Relaxed structures from a DFT study of an adlayer of atomic O on Si/Ti-terminated C54-TiSi2(131) (axes a < b < c)

They can include metastable forms and reference structures, such as a clean host or a free molecule. Learned potentials proposed many of the starting structures, and made any amorphous part.

A slab (OSi48Ti24), relaxed in rev-vdW-DF2 with the first 36 atoms held:
73
Lattice="11.2998 0 0 -0.3276 9.7828 0 0 0 22.5" pbc="T T F"
Ti 2.534 0.134 6.02
Si -0.004 1.211 6
Si 8.731 2.317 6.04
Ti 6.192 3.394 6.02
Si 3.653 4.472 6
Si 1.088 5.578 6.04
Ti 9.849 6.655 6.02
Si 7.311 7.733 6
Si 4.746 8.839 6.04
Si 6.667 0.95 6.576
Si 4.103 2.057 6.615
Ti 1.564 3.134 6.596
Si 10.325 4.211 6.576
Si 7.76 5.317 6.615
Ti 5.221 6.395 6.596
Si 2.682 7.472 6.576
Si 0.117 8.578 6.615
Ti 8.879 9.656 6.596
Si 4.083 0.167 8.302
Si 1.518 1.274 8.342
Ti 10.279 2.351 8.322
Si 7.74 3.428 8.302
Si 5.175 4.535 8.342
Ti 2.636 5.612 8.322
Si 0.098 6.689 8.302
Si 8.832 7.796 8.342
Ti 6.294 8.873 8.322
Si 8.189 1.013 8.918
Ti 5.651 2.09 8.898
Si 3.112 3.168 8.878
Si 0.547 4.274 8.918
Ti 9.308 5.351 8.898
Si 6.769 6.428 8.878
Si 4.204 7.535 8.918
Ti 1.666 8.612 8.898
Si 10.427 9.69 8.878
Si 0.503 2.393 10.629
Si 4.178 5.646 10.617
Si 7.82 8.911 10.622
Si 5.596 0.258 10.678
Ti 3.039 1.335 10.684
Si 9.253 3.501 10.663
Ti 6.698 4.585 10.668
Si 1.625 6.784 10.679
Ti 10.359 7.857 10.678
Si 10.874 5.401 11.145
Ti 9.718 1.024 11.216
Si 7.217 2.142 11.187
Ti 2.078 4.302 11.227
Ti 5.74 7.567 11.227
Si 3.241 8.683 11.182
Si 0.947 0.009 11.274
Si 4.608 3.264 11.293
Si 8.251 6.534 11.275
Si 8.283 4.537 12.809
Ti 7.144 0.266 12.881
Si 4.687 1.283 12.911
Ti 3.194 6.83 12.881
Si 0.679 7.849 12.913
Si 2.029 2.454 12.959
Ti 10.775 3.6 12.976
Si 5.663 5.735 13.005
Si 9.301 8.961 12.993
Si 1.257 5.47 13.432
Ti 2.55 0.017 13.465
Si 11.242 1.062 13.474
Si 8.74 2.1 13.527
Ti 6.214 3.255 13.461
Si 3.673 4.329 13.516
Ti 9.908 6.413 13.46
Si 7.31 7.567 13.529
Si 4.764 8.653 13.542
O -0.111 5.05 14.355

A slab (OSi48Ti24), relaxed in rev-vdW-DF2 with the first 36 atoms held:
73
Lattice="11.2998 0 0 -0.3276 9.7828 0 0 0 22.5" pbc="T T F"
Ti 2.534 0.134 6.02
Si -0.004 1.211 6
Si 8.731 2.317 6.04
Ti 6.192 3.394 6.02
Si 3.653 4.472 6
Si 1.088 5.578 6.04
Ti 9.849 6.655 6.02
Si 7.311 7.733 6
Si 4.746 8.839 6.04
Si 6.667 0.95 6.576
Si 4.103 2.057 6.615
Ti 1.564 3.134 6.596
Si 10.325 4.211 6.576
Si 7.76 5.317 6.615
Ti 5.221 6.395 6.596
Si 2.682 7.472 6.576
Si 0.117 8.578 6.615
Ti 8.879 9.656 6.596
Si 4.083 0.167 8.302
Si 1.518 1.274 8.342
Ti 10.279 2.351 8.322
Si 7.74 3.428 8.302
Si 5.175 4.535 8.342
Ti 2.636 5.612 8.322
Si 0.098 6.689 8.302
Si 8.832 7.796 8.342
Ti 6.294 8.873 8.322
Si 8.189 1.013 8.918
Ti 5.651 2.09 8.898
Si 3.112 3.168 8.878
Si 0.547 4.274 8.918
Ti 9.308 5.351 8.898
Si 6.769 6.428 8.878
Si 4.204 7.535 8.918
Ti 1.666 8.612 8.898
Si 10.427 9.69 8.878
Si 0.509 2.39 10.611
Si 4.169 5.653 10.642
Si 7.838 8.914 10.623
Si 5.609 0.262 10.678
Ti 3.044 1.324 10.679
Si 9.245 3.517 10.676
Ti 6.697 4.593 10.688
Si 1.614 6.78 10.679
Ti 10.369 7.849 10.702
Ti 9.729 1.044 11.217
Si 7.224 2.15 11.192
Si 4.635 3.236 11.202
Ti 2.08 4.304 11.227
Si 10.864 5.397 11.157
Ti 5.753 7.572 11.203
Si 3.253 8.665 11.181
Si 0.951 0.01 11.276
Si 8.262 6.527 11.284
Ti 7.133 0.278 12.889
Si 4.678 1.281 12.894
Si 1.948 2.444 12.939
Ti 10.78 3.527 12.871
Si 8.33 4.551 12.916
Si 5.645 5.736 12.95
Ti 3.156 6.795 12.927
Si 0.702 7.817 12.915
Si 9.286 8.998 12.981
Ti 2.562 0.003 13.449
Ti 6.185 3.273 13.447
Ti 9.861 6.529 13.439
Si 11.26 1.049 13.497
Si 8.73 2.119 13.526
Si 3.641 4.19 13.502
Si 1.037 5.378 13.517
Si 7.295 7.578 13.485
Si 4.761 8.628 13.513
O 2.622 5.404 14.38

A slab (O3Si48Ti24), relaxed in rev-vdW-DF2 with the first 36 atoms held:
75
Lattice="11.2998 0 0 -0.3276 9.7828 0 0 0 22.5" pbc="T T F"
Ti 2.534 0.134 6.02
Si -0.004 1.211 6
Si 8.731 2.317 6.04
Ti 6.192 3.394 6.02
Si 3.653 4.472 6
Si 1.088 5.578 6.04
Ti 9.849 6.655 6.02
Si 7.311 7.733 6
Si 4.746 8.839 6.04
Si 6.667 0.95 6.576
Si 4.103 2.057 6.615
Ti 1.564 3.134 6.596
Si 10.325 4.211 6.576
Si 7.76 5.317 6.615
Ti 5.221 6.395 6.596
Si 2.682 7.472 6.576
Si 0.117 8.578 6.615
Ti 8.879 9.656 6.596
Si 4.083 0.167 8.302
Si 1.518 1.274 8.342
Ti 10.279 2.351 8.322
Si 7.74 3.428 8.302
Si 5.175 4.535 8.342
Ti 2.636 5.612 8.322
Si 0.098 6.689 8.302
Si 8.832 7.796 8.342
Ti 6.294 8.873 8.322
Si 8.189 1.013 8.918
Ti 5.651 2.09 8.898
Si 3.112 3.168 8.878
Si 0.547 4.274 8.918
Ti 9.308 5.351 8.898
Si 6.769 6.428 8.878
Si 4.204 7.535 8.918
Ti 1.666 8.612 8.898
Si 10.427 9.69 8.878
Si 0.497 2.387 10.614
Si 4.154 5.648 10.614
Si 7.811 8.909 10.614
Si 5.6 0.237 10.658
Ti 3.034 1.339 10.672
Si 9.257 3.498 10.658
Ti 6.691 4.6 10.672
Si 1.615 6.759 10.658
Ti 10.348 7.861 10.672
Si 7.202 2.151 11.148
Si 10.859 5.412 11.148
Si 3.217 8.673 11.148
Si 0.933 0.023 11.278
Ti 9.698 1.023 11.26
Si 4.59 3.284 11.278
Ti 2.056 4.284 11.26
Si 8.248 6.544 11.278
Ti 5.713 7.545 11.26
Si 4.621 1.3 12.808
Si 8.278 4.561 12.808
Si 0.636 7.822 12.808
Ti 7.183 0.346 12.938
Ti 10.84 3.607 12.938
Ti 3.198 6.867 12.938
Si 2.062 2.42 13.031
Si 5.719 5.681 13.031
Si 9.377 8.942 13.031
Si 0.023 1.058 13.547
Si 8.918 2.204 13.48
Ti 6.259 3.148 13.484
Si 3.68 4.319 13.547
Si 1.276 5.465 13.481
Ti 9.916 6.409 13.484
Si 7.338 7.58 13.547
Si 4.933 8.725 13.48
Ti 2.274 9.67 13.484
O 7.529 1.809 14.38
O -0.114 5.069 14.38
O 3.544 8.33 14.38

A slab (O3Si48Ti24), relaxed in rev-vdW-DF2 with the first 36 atoms held:
75
Lattice="11.2998 0 0 -0.3276 9.7828 0 0 0 22.5" pbc="T T F"
Ti 2.534 0.134 6.02
Si -0.004 1.211 6
Si 8.731 2.317 6.04
Ti 6.192 3.394 6.02
Si 3.653 4.472 6
Si 1.088 5.578 6.04
Ti 9.849 6.655 6.02
Si 7.311 7.733 6
Si 4.746 8.839 6.04
Si 6.667 0.95 6.576
Si 4.103 2.057 6.615
Ti 1.564 3.134 6.596
Si 10.325 4.211 6.576
Si 7.76 5.317 6.615
Ti 5.221 6.395 6.596
Si 2.682 7.472 6.576
Si 0.117 8.578 6.615
Ti 8.879 9.656 6.596
Si 4.083 0.167 8.302
Si 1.518 1.274 8.342
Ti 10.279 2.351 8.322
Si 7.74 3.428 8.302
Si 5.175 4.535 8.342
Ti 2.636 5.612 8.322
Si 0.098 6.689 8.302
Si 8.832 7.796 8.342
Ti 6.294 8.873 8.322
Si 8.189 1.013 8.918
Ti 5.651 2.09 8.898
Si 3.112 3.168 8.878
Si 0.547 4.274 8.918
Ti 9.308 5.351 8.898
Si 6.769 6.428 8.878
Si 4.204 7.535 8.918
Ti 1.666 8.612 8.898
Si 10.427 9.69 8.878
Si 0.504 2.396 10.63
Si 4.159 5.651 10.616
Si 7.82 8.908 10.635
Si 5.61 0.26 10.661
Ti 3.052 1.333 10.697
Si 9.257 3.5 10.658
Ti 6.69 4.584 10.661
Si 1.605 6.763 10.663
Ti 10.347 7.861 10.672
Si 3.213 8.662 11.14
Ti 9.722 1.035 11.214
Si 7.225 2.152 11.173
Si 10.853 5.403 11.157
Si 8.277 6.501 11.205
Si 0.935 0.025 11.263
Si 4.599 3.277 11.29
Ti 2.061 4.29 11.253
Ti 5.723 7.565 11.285
Si 8.276 4.533 12.807
Si 0.6 7.843 12.827
Ti 7.199 0.294 12.893
Si 4.711 1.277 12.874
Ti 3.162 6.857 12.939
Si 2.044 2.421 13.005
Ti 10.785 3.585 12.958
Si 5.688 5.679 12.971
Si 9.327 8.981 13.004
Si 1.223 5.479 13.441
Si -0.028 1.064 13.494
Si 8.762 2.108 13.543
Ti 6.219 3.249 13.455
Si 3.656 4.324 13.518
Ti 9.88 6.409 13.493
Si 7.378 7.473 13.543
Si 4.91 8.668 13.511
Ti 2.253 9.689 13.474
O -0.147 5.049 14.36
O 3.503 8.352 14.38
O 6.342 8.603 14.483

A slab (O3Si48Ti24), relaxed in rev-vdW-DF2 with the first 36 atoms held:
75
Lattice="11.2998 0 0 -0.3276 9.7828 0 0 0 22.5" pbc="T T F"
Ti 2.534 0.134 6.02
Si -0.004 1.211 6
Si 8.731 2.317 6.04
Ti 6.192 3.394 6.02
Si 3.653 4.472 6
Si 1.088 5.578 6.04
Ti 9.849 6.655 6.02
Si 7.311 7.733 6
Si 4.746 8.839 6.04
Si 6.667 0.95 6.576
Si 4.103 2.057 6.615
Ti 1.564 3.134 6.596
Si 10.325 4.211 6.576
Si 7.76 5.317 6.615
Ti 5.221 6.395 6.596
Si 2.682 7.472 6.576
Si 0.117 8.578 6.615
Ti 8.879 9.656 6.596
Si 4.083 0.167 8.302
Si 1.518 1.274 8.342
Ti 10.279 2.351 8.322
Si 7.74 3.428 8.302
Si 5.175 4.535 8.342
Ti 2.636 5.612 8.322
Si 0.098 6.689 8.302
Si 8.832 7.796 8.342
Ti 6.294 8.873 8.322
Si 8.189 1.013 8.918
Ti 5.651 2.09 8.898
Si 3.112 3.168 8.878
Si 0.547 4.274 8.918
Ti 9.308 5.351 8.898
Si 6.769 6.428 8.878
Si 4.204 7.535 8.918
Ti 1.666 8.612 8.898
Si 10.427 9.69 8.878
Si 0.498 2.405 10.607
Si 4.169 5.665 10.646
Si 1.628 6.763 10.642
Ti 10.351 7.855 10.636
Si 7.82 8.911 10.626
Si 5.593 0.223 10.666
Ti 3.028 1.34 10.674
Si 9.248 3.497 10.656
Ti 6.69 4.603 10.683
Si 10.865 5.407 11.142
Si 0.917 0.034 11.23
Ti 9.71 1.034 11.22
Si 7.19 2.14 11.163
Ti 2.059 4.299 11.248
Si 8.262 6.525 11.239
Si 3.222 8.658 11.183
Ti 5.744 7.562 11.25
Si 4.58 3.276 11.354
Si 0.563 7.84 12.741
Si 4.634 1.246 12.776
Si 8.262 4.553 12.848
Ti 10.836 3.603 12.934
Ti 7.12 0.282 12.96
Si 2.089 2.473 13.02
Si 9.417 8.983 12.985
Si 5.631 5.675 13.064
Ti 3.19 6.991 13.136
Si 8.89 2.176 13.431
Si 1.244 5.506 13.423
Si -0.002 1.075 13.504
Ti 6.243 3.132 13.483
Ti 9.936 6.375 13.469
Si 7.627 7.491 13.537
Ti 2.188 9.698 13.471
Si 3.663 4.341 13.609
Si 5.442 8.015 13.957
O 7.514 1.755 14.347
O -0.1 5.041 14.368
O 2.926 8.363 14.456

A slab (O6Si48Ti24), relaxed in rev-vdW-DF2 with the first 36 atoms held:
78
Lattice="11.2998 0 0 -0.3276 9.7828 0 0 0 22.5" pbc="T T F"
Ti 2.534 0.134 6.02
Si -0.004 1.211 6
Si 8.731 2.317 6.04
Ti 6.192 3.394 6.02
Si 3.653 4.472 6
Si 1.088 5.578 6.04
Ti 9.849 6.655 6.02
Si 7.311 7.733 6
Si 4.746 8.839 6.04
Si 6.667 0.95 6.576
Si 4.103 2.057 6.615
Ti 1.564 3.134 6.596
Si 10.325 4.211 6.576
Si 7.76 5.317 6.615
Ti 5.221 6.395 6.596
Si 2.682 7.472 6.576
Si 0.117 8.578 6.615
Ti 8.879 9.656 6.596
Si 4.083 0.167 8.302
Si 1.518 1.274 8.342
Ti 10.279 2.351 8.322
Si 7.74 3.428 8.302
Si 5.175 4.535 8.342
Ti 2.636 5.612 8.322
Si 0.098 6.689 8.302
Si 8.832 7.796 8.342
Ti 6.294 8.873 8.322
Si 8.189 1.013 8.918
Ti 5.651 2.09 8.898
Si 3.112 3.168 8.878
Si 0.547 4.274 8.918
Ti 9.308 5.351 8.898
Si 6.769 6.428 8.878
Si 4.204 7.535 8.918
Ti 1.666 8.612 8.898
Si 10.427 9.69 8.878
Si 5.588 0.236 10.649
Si 0.518 2.385 10.625
Si 9.264 3.499 10.619
Ti 6.701 4.572 10.644
Si 4.175 5.654 10.612
Si 7.803 8.909 10.618
Ti 3.046 1.328 10.678
Si 1.602 6.762 10.661
Ti 10.344 7.844 10.651
Si 7.197 2.131 11.139
Si 10.861 5.397 11.146
Si 8.263 6.503 11.243
Si 3.191 8.656 11.162
Si 0.627 9.762 11.196
Ti 9.714 1.053 11.258
Si 4.588 3.29 11.28
Ti 2.062 4.302 11.256
Ti 5.717 7.557 11.38
Si 8.305 4.466 12.744
Si 4.62 1.255 12.799
Si 0.566 7.821 12.844
Ti 7.178 0.324 12.918
Ti 10.863 3.577 12.926
Ti 3.176 6.82 12.924
Si 9.283 8.938 12.901
Si 2.063 2.419 13.005
Si 5.753 5.609 13.025
Si 0.027 0.929 13.52
Si 8.903 2.123 13.511
Ti 6.257 3.112 13.485
Si 3.679 4.303 13.532
Si 1.264 5.46 13.479
Si 4.799 8.715 13.546
Ti 2.203 9.667 13.507
Ti 9.83 6.341 13.62
Si 7.244 7.591 13.744
O 7.511 1.81 14.396
O -0.116 5.036 14.368
O 3.399 8.305 14.399
O 10.321 2.053 14.49
O 6.167 8.658 14.599
O 8.352 6.836 14.718

A slab (O6Si48Ti24), relaxed in rev-vdW-DF2 with the first 36 atoms held:
78
Lattice="11.2998 0 0 -0.3276 9.7828 0 0 0 22.5" pbc="T T F"
Ti 2.534 0.134 6.02
Si -0.004 1.211 6
Si 8.731 2.317 6.04
Ti 6.192 3.394 6.02
Si 3.653 4.472 6
Si 1.088 5.578 6.04
Ti 9.849 6.655 6.02
Si 7.311 7.733 6
Si 4.746 8.839 6.04
Si 6.667 0.95 6.576
Si 4.103 2.057 6.615
Ti 1.564 3.134 6.596
Si 10.325 4.211 6.576
Si 7.76 5.317 6.615
Ti 5.221 6.395 6.596
Si 2.682 7.472 6.576
Si 0.117 8.578 6.615
Ti 8.879 9.656 6.596
Si 4.083 0.167 8.302
Si 1.518 1.274 8.342
Ti 10.279 2.351 8.322
Si 7.74 3.428 8.302
Si 5.175 4.535 8.342
Ti 2.636 5.612 8.322
Si 0.098 6.689 8.302
Si 8.832 7.796 8.342
Ti 6.294 8.873 8.322
Si 8.189 1.013 8.918
Ti 5.651 2.09 8.898
Si 3.112 3.168 8.878
Si 0.547 4.274 8.918
Ti 9.308 5.351 8.898
Si 6.769 6.428 8.878
Si 4.204 7.535 8.918
Ti 1.666 8.612 8.898
Si 10.427 9.69 8.878
Si 5.6 0.241 10.639
Si 0.5 2.388 10.633
Si 9.257 3.502 10.638
Si 4.157 5.65 10.632
Si 1.615 6.762 10.638
Si 7.815 8.91 10.633
Ti 3.034 1.327 10.673
Ti 6.691 4.587 10.673
Ti 10.348 7.848 10.673
Si 7.192 2.14 11.149
Si 3.206 8.661 11.15
Si 4.614 3.247 11.203
Si 10.848 5.402 11.15
Si 8.271 6.508 11.204
Si 0.628 9.77 11.204
Ti 9.702 1.038 11.302
Ti 2.059 4.299 11.303
Ti 5.717 7.56 11.303
Si 4.616 1.265 12.8
Si 8.275 4.526 12.801
Si 0.632 7.786 12.799
Ti 7.162 0.317 12.927
Ti 10.819 3.578 12.928
Ti 3.177 6.839 12.927
Si 2.032 2.378 12.98
Si 5.688 5.639 12.982
Si 9.345 8.901 12.981
Si 8.889 2.128 13.52
Ti 6.219 3.132 13.497
Si 1.246 5.39 13.521
Ti 9.876 6.393 13.497
Si 4.903 8.652 13.521
Ti 2.233 9.654 13.497
Si 0.028 0.943 13.553
Si 3.686 4.207 13.551
Si 7.343 7.468 13.552
O 7.482 1.833 14.388
O -0.161 5.094 14.388
O 3.496 8.355 14.389
O 10.308 2.064 14.51
O 2.665 5.326 14.51
O 6.322 8.587 14.51

A slab (O6Si48Ti24), relaxed in rev-vdW-DF2 with the first 36 atoms held:
78
Lattice="11.2998 0 0 -0.3276 9.7828 0 0 0 22.5" pbc="T T F"
Ti 2.534 0.134 6.02
Si -0.004 1.211 6
Si 8.731 2.317 6.04
Ti 6.192 3.394 6.02
Si 3.653 4.472 6
Si 1.088 5.578 6.04
Ti 9.849 6.655 6.02
Si 7.311 7.733 6
Si 4.746 8.839 6.04
Si 6.667 0.95 6.576
Si 4.103 2.057 6.615
Ti 1.564 3.134 6.596
Si 10.325 4.211 6.576
Si 7.76 5.317 6.615
Ti 5.221 6.395 6.596
Si 2.682 7.472 6.576
Si 0.117 8.578 6.615
Ti 8.879 9.656 6.596
Si 4.083 0.167 8.302
Si 1.518 1.274 8.342
Ti 10.279 2.351 8.322
Si 7.74 3.428 8.302
Si 5.175 4.535 8.342
Ti 2.636 5.612 8.322
Si 0.098 6.689 8.302
Si 8.832 7.796 8.342
Ti 6.294 8.873 8.322
Si 8.189 1.013 8.918
Ti 5.651 2.09 8.898
Si 3.112 3.168 8.878
Si 0.547 4.274 8.918
Ti 9.308 5.351 8.898
Si 6.769 6.428 8.878
Si 4.204 7.535 8.918
Ti 1.666 8.612 8.898
Si 10.427 9.69 8.878
Si 5.592 0.235 10.637
Ti 3.03 1.323 10.635
Si 0.504 2.399 10.635
Si 9.247 3.505 10.646
Si 4.159 5.644 10.612
Si 1.618 6.761 10.647
Si 7.829 8.909 10.605
Ti 6.694 4.583 10.685
Ti 10.359 7.843 10.664
Si 7.189 2.122 11.136
Si 3.219 8.669 11.148
Si 10.848 5.396 11.153
Ti 5.723 7.572 11.216
Si 0.627 9.776 11.181
Ti 9.698 1.036 11.31
Si 4.604 3.244 11.259
Si 8.241 6.536 11.276
Ti 2.073 4.303 11.363
Si 4.597 1.243 12.764
Si 8.269 4.506 12.821
Si 0.633 7.786 12.787
Ti 7.165 0.291 12.915
Ti 10.827 3.579 12.939
Si 5.646 5.726 12.937
Ti 3.214 6.868 12.923
Si 2.082 2.349 12.989
Si 9.362 8.895 13.004
Si 0.039 0.948 13.544
Si 8.897 2.116 13.529
Si 1.159 5.467 13.526
Ti 9.885 6.382 13.476
Si 7.311 7.531 13.524
Si 4.931 8.702 13.485
Ti 2.254 9.636 13.508
Ti 6.16 3.105 13.627
Si 3.598 4.353 13.719
O 7.486 1.769 14.374
O 11.083 5.058 14.413
O 3.538 8.33 14.38
O 10.313 2.06 14.514
O 2.525 5.414 14.581
O 4.684 3.587 14.716

A slab (O6Si48Ti24), relaxed in rev-vdW-DF2 with the first 36 atoms held:
78
Lattice="11.2998 0 0 -0.3276 9.7828 0 0 0 22.5" pbc="T T F"
Ti 2.534 0.134 6.02
Si -0.004 1.211 6
Si 8.731 2.317 6.04
Ti 6.192 3.394 6.02
Si 3.653 4.472 6
Si 1.088 5.578 6.04
Ti 9.849 6.655 6.02
Si 7.311 7.733 6
Si 4.746 8.839 6.04
Si 6.667 0.95 6.576
Si 4.103 2.057 6.615
Ti 1.564 3.134 6.596
Si 10.325 4.211 6.576
Si 7.76 5.317 6.615
Ti 5.221 6.395 6.596
Si 2.682 7.472 6.576
Si 0.117 8.578 6.615
Ti 8.879 9.656 6.596
Si 4.083 0.167 8.302
Si 1.518 1.274 8.342
Ti 10.279 2.351 8.322
Si 7.74 3.428 8.302
Si 5.175 4.535 8.342
Ti 2.636 5.612 8.322
Si 0.098 6.689 8.302
Si 8.832 7.796 8.342
Ti 6.294 8.873 8.322
Si 8.189 1.013 8.918
Ti 5.651 2.09 8.898
Si 3.112 3.168 8.878
Si 0.547 4.274 8.918
Ti 9.308 5.351 8.898
Si 6.769 6.428 8.878
Si 4.204 7.535 8.918
Ti 1.666 8.612 8.898
Si 10.427 9.69 8.878
Si 5.584 0.24 10.649
Ti 3.033 1.311 10.632
Si 0.502 2.391 10.612
Si 4.176 5.643 10.615
Si 1.628 6.767 10.641
Ti 10.366 7.836 10.646
Si 7.837 8.926 10.618
Si 9.243 3.507 10.659
Ti 6.699 4.58 10.681
Si 7.188 2.109 11.144
Si 10.854 5.395 11.144
Ti 5.746 7.573 11.175
Si 3.248 8.662 11.166
Si 0.627 9.774 11.245
Si 4.613 3.22 11.264
Ti 2.085 4.319 11.314
Si 8.246 6.542 11.251
Ti 9.712 1.042 11.357
Si 4.589 1.2 12.794
Si 8.249 4.506 12.824
Si 0.681 7.74 12.759
Ti 7.109 0.26 12.943
Si 2.002 2.403 12.912
Ti 10.83 3.587 12.925
Ti 3.211 6.814 12.875
Si 5.626 5.77 12.955
Si 9.389 8.877 13.003
Si 8.801 2.169 13.517
Si 1.161 5.456 13.518
Ti 9.881 6.386 13.477
Si 7.278 7.535 13.477
Ti 6.148 3.078 13.622
Si 4.798 8.575 13.558
Ti 2.154 9.727 13.551
Si 11.235 1.059 13.738
Si 3.597 4.341 13.684
O 7.414 1.698 14.367
O 11.086 5.059 14.405
O 10.155 2.124 14.589
O 2.536 5.411 14.556
O 1.016 0.278 14.727
O 4.672 3.577 14.691

A slab (O9Si48Ti24), relaxed in rev-vdW-DF2 with the first 36 atoms held:
81
Lattice="11.2998 0 0 -0.3276 9.7828 0 0 0 22.5" pbc="T T F"
Ti 2.534 0.134 6.02
Si -0.004 1.211 6
Si 8.731 2.317 6.04
Ti 6.192 3.394 6.02
Si 3.653 4.472 6
Si 1.088 5.578 6.04
Ti 9.849 6.655 6.02
Si 7.311 7.733 6
Si 4.746 8.839 6.04
Si 6.667 0.95 6.576
Si 4.103 2.057 6.615
Ti 1.564 3.134 6.596
Si 10.325 4.211 6.576
Si 7.76 5.317 6.615
Ti 5.221 6.395 6.596
Si 2.682 7.472 6.576
Si 0.117 8.578 6.615
Ti 8.879 9.656 6.596
Si 4.083 0.167 8.302
Si 1.518 1.274 8.342
Ti 10.279 2.351 8.322
Si 7.74 3.428 8.302
Si 5.175 4.535 8.342
Ti 2.636 5.612 8.322
Si 0.098 6.689 8.302
Si 8.832 7.796 8.342
Ti 6.294 8.873 8.322
Si 8.189 1.013 8.918
Ti 5.651 2.09 8.898
Si 3.112 3.168 8.878
Si 0.547 4.274 8.918
Ti 9.308 5.351 8.898
Si 6.769 6.428 8.878
Si 4.204 7.535 8.918
Ti 1.666 8.612 8.898
Si 10.427 9.69 8.878
Si 5.583 0.239 10.634
Ti 3.043 1.307 10.641
Si 0.518 2.389 10.602
Si 9.241 3.5 10.634
Ti 6.7 4.568 10.641
Si 4.175 5.65 10.602
Si 1.598 6.761 10.634
Ti 10.358 7.829 10.641
Si 7.833 8.911 10.602
Si 7.19 2.114 11.138
Si 10.847 5.375 11.138
Si 3.205 8.636 11.138
Si 4.601 3.248 11.243
Si 8.259 6.508 11.243
Si 0.616 9.77 11.244
Ti 9.717 1.062 11.323
Ti 2.075 4.322 11.323
Ti 5.732 7.583 11.324
Si 4.589 1.194 12.758
Si 8.246 4.455 12.758
Si 0.604 7.716 12.759
Ti 7.178 0.276 12.901
Si 2.005 2.378 12.928
Ti 10.835 3.536 12.901
Si 5.662 5.639 12.928
Ti 3.193 6.797 12.901
Si 9.32 8.9 12.928
Si 8.797 2.169 13.526
Si 1.154 5.43 13.526
Si 4.812 8.691 13.526
Ti 6.128 3.07 13.647
Ti 9.786 6.331 13.648
Ti 2.143 9.592 13.648
Si 11.203 1.032 13.712
Si 3.56 4.293 13.711
Si 7.218 7.555 13.711
O 7.417 1.731 14.382
O 11.075 4.992 14.382
O 3.432 8.254 14.383
O 10.15 2.101 14.585
O 2.507 5.362 14.585
O 6.164 8.623 14.586
O 0.974 0.252 14.713
O 4.631 3.513 14.712
O 8.288 6.774 14.711

A slab (O9Si48Ti24), relaxed in rev-vdW-DF2 with the first 36 atoms held:
81
Lattice="11.2998 0 0 -0.3276 9.7828 0 0 0 22.5" pbc="T T F"
Ti 2.534 0.134 6.02
Si -0.004 1.211 6
Si 8.731 2.317 6.04
Ti 6.192 3.394 6.02
Si 3.653 4.472 6
Si 1.088 5.578 6.04
Ti 9.849 6.655 6.02
Si 7.311 7.733 6
Si 4.746 8.839 6.04
Si 6.667 0.95 6.576
Si 4.103 2.057 6.615
Ti 1.564 3.134 6.596
Si 10.325 4.211 6.576
Si 7.76 5.317 6.615
Ti 5.221 6.395 6.596
Si 2.682 7.472 6.576
Si 0.117 8.578 6.615
Ti 8.879 9.656 6.596
Si 4.083 0.167 8.302
Si 1.518 1.274 8.342
Ti 10.279 2.351 8.322
Si 7.74 3.428 8.302
Si 5.175 4.535 8.342
Ti 2.636 5.612 8.322
Si 0.098 6.689 8.302
Si 8.832 7.796 8.342
Ti 6.294 8.873 8.322
Si 8.189 1.013 8.918
Ti 5.651 2.09 8.898
Si 3.112 3.168 8.878
Si 0.547 4.274 8.918
Ti 9.308 5.351 8.898
Si 6.769 6.428 8.878
Si 4.204 7.535 8.918
Ti 1.666 8.612 8.898
Si 10.427 9.69 8.878
Si 0.509 2.371 10.591
Si 9.274 3.486 10.622
Ti 6.724 4.593 10.647
Si 4.181 5.654 10.618
Si 1.619 6.772 10.629
Si 7.795 8.912 10.632
Si 5.569 0.25 10.665
Ti 3.029 1.32 10.654
Ti 10.341 7.822 10.665
Si 7.181 2.156 11.133
Si 3.216 8.66 11.144
Si 4.622 3.252 11.204
Ti 2.077 4.311 11.236
Si 10.881 5.387 11.153
Ti 9.721 1.042 11.309
Si 8.252 6.524 11.293
Ti 5.676 7.571 11.306
Si 0.611 9.752 11.268
Si 8.353 4.46 12.738
Si 4.609 1.273 12.783
Si 0.67 7.685 12.794
Ti 7.088 0.351 12.893
Si 2.008 2.408 12.892
Ti 10.878 3.525 12.883
Ti 3.215 6.841 12.898
Si 5.961 5.693 13.004
Si 9.519 8.898 12.969
Si 8.821 2.152 13.513
Ti 6.219 3.167 13.464
Si 3.737 4.108 13.524
Si 1.349 5.31 13.49
Ti 2.183 9.609 13.604
Ti 9.985 6.223 13.681
Si 11.263 1.027 13.752
O 8.002 8.724 13.822
Si 5.083 8.441 13.866
Si 7.339 7.219 14.349
O 3.485 8.311 14.349
O 7.402 1.794 14.354
O -0.014 4.919 14.389
O 2.77 5.274 14.468
O 10.176 2.098 14.575
O 1.081 0.319 14.75
O 8.686 6.585 15.015
O 6.011 7.816 15.155
